Relaxed structures from a DFT study of gaseous SF5Br; name: bromopentafluorosulfur

They can include metastable forms and fragments. An ion may have rearranged or come apart. Learned potentials proposed many of the starting structures.

The neutral form of SF5Br (1 Br, 5 F and 1 S atoms, singlet), relaxed in ωB97X-D3(BJ):
7
pbc="F F F"
S 0.03 -0.044 0.062
F -1.044 -1.179 -0.191
F 1.034 -0.777 -0.919
F 1.12 1.07 0.344
F -0.96 0.668 1.072
F 0.612 -0.887 1.258
Br -0.792 1.149 -1.626

The cation of SF5Br (1 Br, 5 F and 1 S atoms, charge +1, doublet), relaxed in ωB97X-D3(BJ):
7
pbc="F F F"
S 0.091 -0.11 0.202
F -0.97 -1.187 -0.129
F 1.064 -0.79 -0.786
F 1.019 1.129 0.237
F -0.989 0.699 0.954
F 0.648 -0.782 1.435
Br -0.863 1.042 -1.912

The anion of SF5Br (1 Br, 5 F and 1 S atoms, charge -1, doublet), relaxed in ωB97X-D3(BJ):
7
pbc="F F F"
S 0.034 -0.076 0.054
F -1.218 -1.083 -0.395
F 0.958 -0.676 -1.199
F 1.352 0.783 0.608
F -0.823 0.375 1.412
F 0.586 -1.304 0.924
Br -0.89 1.981 -1.405
